Relaxed crystal structures

Dy11Y5O24 (P1), relaxed in r2SCAN:
{"group": "P1", "cell": {"a": 9.18, "b": 9.182, "c": 9.182, "alpha": 109.46, "beta": 109.48, "gamma": 109.48}, "sites": [["Dy", "1a", 0, 0, 0], ["Dy", "1a", 0.0002, 0.5001, 0.5003], ["Dy", "1a", 0.0327, 0.2502, 0.7827], ["Dy", "1a", 0.2176, 0.9676, 0.7502], ["Dy", "1a", 0.2502, 0.2828, 0.5329], ["Dy", "1a", 0.2501, 0.7826, 0.0325], ["Dy", "1a", 0.4676, 0.7501, 0.7176], ["Dy", "1a", 0.5002, 0.5, 0.0001], ["Dy", "1a", 0.7176, 0.4676, 0.7502], ["Dy", "1a", 0.7501, 0.2174, 0.9675], ["Dy", "1a", 0.7502, 0.7176, 0.4677], ["Y", "1a", 0.2824, 0.5324, 0.2501], ["Y", "1a", 0.5001, 0.0002, 0.5002], ["Y", "1a", 0.5325, 0.2501, 0.2825], ["Y", "1a", 0.7826, 0.0326, 0.2501], ["Y", "1a", 0.9678, 0.7502, 0.2178], ["O", "1a", 0.0115, 0.7398, 0.4693], ["O", "1a", 0.0311, 0.2706, 0.0424], ["O", "1a", 0.0428, 0.0317, 0.2708], ["O", "1a", 0.2284, 0.4888, 0.4579], ["O", "1a", 0.2294, 0.7607, 0.2718], ["O", "1a", 0.2398, 0.7283, 0.7707], ["O", "1a", 0.2607, 0.5311, 0.9888], ["O", "1a", 0.2707, 0.0423, 0.0309], ["O", "1a", 0.272, 0.2296, 0.7606], ["O", "1a", 0.4576, 0.2284, 0.489], ["O", "1a", 0.4692, 0.0114, 0.7398], ["O", "1a", 0.4891, 0.4576, 0.2283], ["O", "1a", 0.5116, 0.5425, 0.7721], ["O", "1a", 0.531, 0.9888, 0.2605], ["O", "1a", 0.5424, 0.7719, 0.5114], ["O", "1a", 0.7284, 0.7706, 0.2397], ["O", "1a", 0.7295, 0.9574, 0.9687], ["O", "1a", 0.7395, 0.4687, 0.0114], ["O", "1a", 0.7612, 0.2721, 0.2295], ["O", "1a", 0.7707, 0.2398, 0.7284], ["O", "1a", 0.7721, 0.5116, 0.5426], ["O", "1a", 0.9577, 0.9692, 0.7295], ["O", "1a", 0.9691, 0.7296, 0.9577], ["O", "1a", 0.9889, 0.2609, 0.5317]]}

Y2MgGeO6 (P21/c), relaxed in r2SCAN:
{"group": "P2_1/n", "cell": {"a": 5.255, "b": 5.519, "c": 7.543, "beta": 89.9}, "sites": [["Y", "4e", 0.983, 0.0646, 0.2492], ["Ge", "2b", 0.5, 0, 0], ["Mg", "2c", 0, 0.5, 0], ["O", "4e", 0.1034, 0.4647, 0.2606], ["O", "4e", 0.6847, 0.29, 0.0563], ["O", "4e", 0.7076, 0.312, 0.4491]]}

Y2MgGeO6 (Pmc21), relaxed in r2SCAN:
{"group": "Pmc2_1", "cell": {"a": 3.492, "b": 6.187, "c": 11.593}, "sites": [["Y", "2a", 0, 0.0079, 0], ["Y", "2b", 0.5, 0.4964, 0.4675], ["Mg", "2a", 0, 0.3533, 0.733], ["Ge", "2b", 0.5, 0.1774, 0.2373], ["O", "2a", 0, 0.0416, 0.2224], ["O", "2a", 0, 0.3137, 0.8999], ["O", "2a", 0, 0.3352, 0.5646], ["O", "2b", 0.5, 0.1366, 0.3933], ["O", "2b", 0.5, 0.1845, 0.0793], ["O", "2b", 0.5, 0.4666, 0.2541]]}

Y2MgGeO6 (R3), relaxed in r2SCAN:
{"group": "R3", "cell": {"a": 5.399, "c": 13.113}, "sites": [["Y", "3a", 0, 0, 0.287], ["Y", "3a", 0, 0, 0.7894], ["Ge", "3a", 0, 0, 0.0222], ["Mg", "3a", 0, 0, 0.5247], ["O", "9b", 0.6043, 0.0252, 0.2678], ["O", "9b", 0.4075, 0.9922, 0.7641]]}
